Relaxed point defects in Bi2InNbO7 (Imma)

Each is one defect in a periodic cell, named by the atoms that it adds and removes. Nearby atoms may have rearranged, and its site needn't be the most stable one. Unless it was free, the lattice is the bulk crystal's, which may come from another functional.

F in place of one O atom (Bi16FIn8Nb8O55, charge -1), loosely relaxed in r2SCAN:
88
Lattice="7.4786 7.5782 0 7.4786 -7.5782 0 0 0 -10.6818" pbc="T T T"
Bi 7.16 -0.026 -10.609
Bi 14.738 -0.027 -10.577
Nb 3.751 3.792 -10.635
Bi 7.76 3.773 -10.572
O 3.588 1.878 -10.467
O 11.042 1.879 -10.211
O 5.204 -0.246 -9.49
O 9.648 4.084 -9.45
O 9.622 -3.587 -9.432
O 2.288 -0.39 -9.415
O 12.796 -0.099 -9.355
O 7.419 -5.635 -9.267
O 5.003 -3.482 -9.285
O 9.934 -0.311 -9.343
O 4.983 3.905 -9.152
O 7.457 -1.86 -9.054
O 7.55 1.871 -9.149
O 7.385 5.662 -9.016
Bi 9.522 1.628 -8.195
In 9.31 -1.913 -7.999
In 5.594 -1.835 -8.038
In 12.941 -1.844 -8.029
In 9.284 5.619 -7.995
Bi 5.694 -5.687 -7.855
Bi 9.242 -5.629 -7.853
Bi 5.728 2.148 -7.728
O 3.717 -1.845 -7.016
O 8.673 -0.078 -6.958
O 11.111 -1.78 -6.919
O 6.097 -3.526 -6.795
O 9.069 -3.701 -6.747
O 13.38 -0.193 -6.726
O 3.726 1.932 -6.685
O 6.005 4.109 -6.709
O 1.579 -0.238 -6.618
O 5.853 -0.2 -6.631
O 9.052 3.964 -6.594
O 11.174 1.745 -6.527
O 7.467 -5.744 -6.277
O 7.224 2.031 -5.807
Bi 3.801 -0.166 -5.577
Nb 7.417 7.359 -5.468
Nb 7.426 -3.769 -5.423
Nb 7.479 0.166 -5.415
Nb 7.492 4.15 -5.35
Bi 11.051 -3.839 -5.226
Bi 10.975 3.674 -5.249
O 7.627 -1.884 -5.054
Bi 11.39 0.026 -5.143
O 7.805 5.803 -4.26
O 9.007 0.319 -4.183
O 9.061 -4.026 -4.129
O 13.492 0.256 -4.118
F 1.396 0.54 -4.079
O 6.237 -4.161 -4.03
O 3.701 -1.884 -4.022
O 9.106 3.587 -4.016
O 6.094 0.09 -3.936
O 6.169 3.728 -3.893
O 11.165 -2.005 -3.708
O 3.812 2.037 -3.67
O 11.274 1.897 -3.643
Bi 9.162 -1.865 -2.847
In 5.756 -5.722 -2.682
In 5.689 1.89 -2.718
In 9.349 1.876 -2.673
In 9.466 -5.543 -2.603
Bi 5.505 -1.686 -2.604
Bi 9.386 5.564 -2.561
Bi 5.599 5.421 -2.501
O 7.517 1.815 -1.652
O 7.618 -5.6 -1.599
O 9.943 0.027 -1.562
O 2.4 0.202 -1.562
O 9.651 -3.667 -1.384
O 5.286 0.168 -1.384
O 5.116 3.526 -1.395
O 5.175 -4.148 -1.346
O 7.381 -1.83 -1.308
O 12.859 0.299 -1.261
O 9.635 3.569 -1.311
O 7.52 5.627 -1.229
O 3.801 -1.928 -0.802
O 11.577 -1.902 -0.42
Bi 7.668 -3.776 -0.063
Nb 11.235 0.001 -0.123
Nb 3.839 -3.799 -0.045
Nb 3.594 -0.047 -0.046

F in place of one O atom (Bi16FIn8Nb8O55, atomic moments summing to 0.8 μB), loosely relaxed in r2SCAN:
88
Lattice="7.4786 7.5782 0 7.4786 -7.5782 0 0 0 -10.6818" pbc="T T T"
Bi 7.156 -0.012 -10.634
Bi 14.74 -0.017 -10.571
O 3.542 1.877 -10.564
Nb 3.764 3.786 -10.617
Bi 7.756 3.789 -10.565
O 11.005 1.879 -10.275
O 5.182 -0.222 -9.481
O 9.646 4.124 -9.476
O 9.626 -3.626 -9.41
O 2.271 -0.36 -9.43
O 9.927 -0.319 -9.356
O 12.78 -0.061 -9.338
O 7.391 -5.616 -9.248
O 4.969 -3.524 -9.249
O 7.451 -1.888 -9.059
O 7.541 1.87 -9.144
O 4.969 3.876 -9.124
O 7.366 5.661 -9.017
Bi 9.514 1.574 -8.202
In 9.31 -1.919 -8.001
In 5.6 -1.833 -8.045
In 12.92 -1.835 -8.043
In 9.29 5.641 -8.018
Bi 5.663 -5.652 -7.883
Bi 9.264 -5.583 -7.891
Bi 5.761 2.115 -7.699
O 3.726 -1.836 -7.03
O 8.653 -0.08 -6.98
O 11.116 -1.785 -6.937
O 6.084 -3.52 -6.774
O 9.071 -3.697 -6.735
O 13.434 -0.217 -6.72
O 3.726 1.917 -6.711
O 6.088 4.158 -6.678
O 1.561 -0.261 -6.623
O 5.855 -0.186 -6.633
O 9.05 4.023 -6.593
O 11.144 1.727 -6.515
O 7.47 -5.712 -6.249
O 7.227 2.008 -5.786
Bi 3.779 -0.167 -5.597
Nb 7.408 7.484 -5.47
Nb 7.418 -3.777 -5.41
Nb 7.488 0.109 -5.39
Bi 10.962 3.694 -5.287
Nb 7.502 4.031 -5.323
Bi 11.028 -3.838 -5.223
O 7.644 -1.884 -5.062
Bi 11.365 0.07 -5.079
O 7.752 5.792 -4.412
O 9.049 0.339 -4.22
O 9.065 -4.028 -4.121
O 13.518 0.326 -4.099
F 1.409 0.578 -4.093
O 9.095 3.519 -4.051
O 6.245 -4.115 -3.993
O 3.68 -1.898 -4.032
O 6.121 0.08 -3.922
O 6.214 3.687 -3.833
O 11.181 -2.039 -3.71
O 3.819 2.053 -3.652
O 11.286 1.897 -3.617
Bi 9.175 -1.9 -2.819
In 5.761 -5.691 -2.651
In 5.69 1.868 -2.695
In 9.358 1.862 -2.654
Bi 5.501 -1.717 -2.607
In 2.007 2.033 -2.576
Bi 9.361 5.586 -2.581
Bi 5.602 5.392 -2.481
O 7.638 -5.594 -1.577
O 9.955 -0.006 -1.576
O 2.386 0.148 -1.597
O 7.53 1.771 -1.629
O 9.661 -3.628 -1.38
O 5.286 0.149 -1.378
O 5.149 3.522 -1.365
O 5.217 -4.108 -1.312
O 7.372 -1.832 -1.321
O 12.865 0.307 -1.254
O 9.633 3.59 -1.34
O 7.523 5.641 -1.225
O 3.774 -1.932 -0.821
O 11.612 -1.91 -0.409
Bi 7.645 -3.767 -0.065
Nb 3.592 -0.061 -0.059
Nb 11.245 -0.007 -0.136
Nb 3.819 -3.803 -0.045
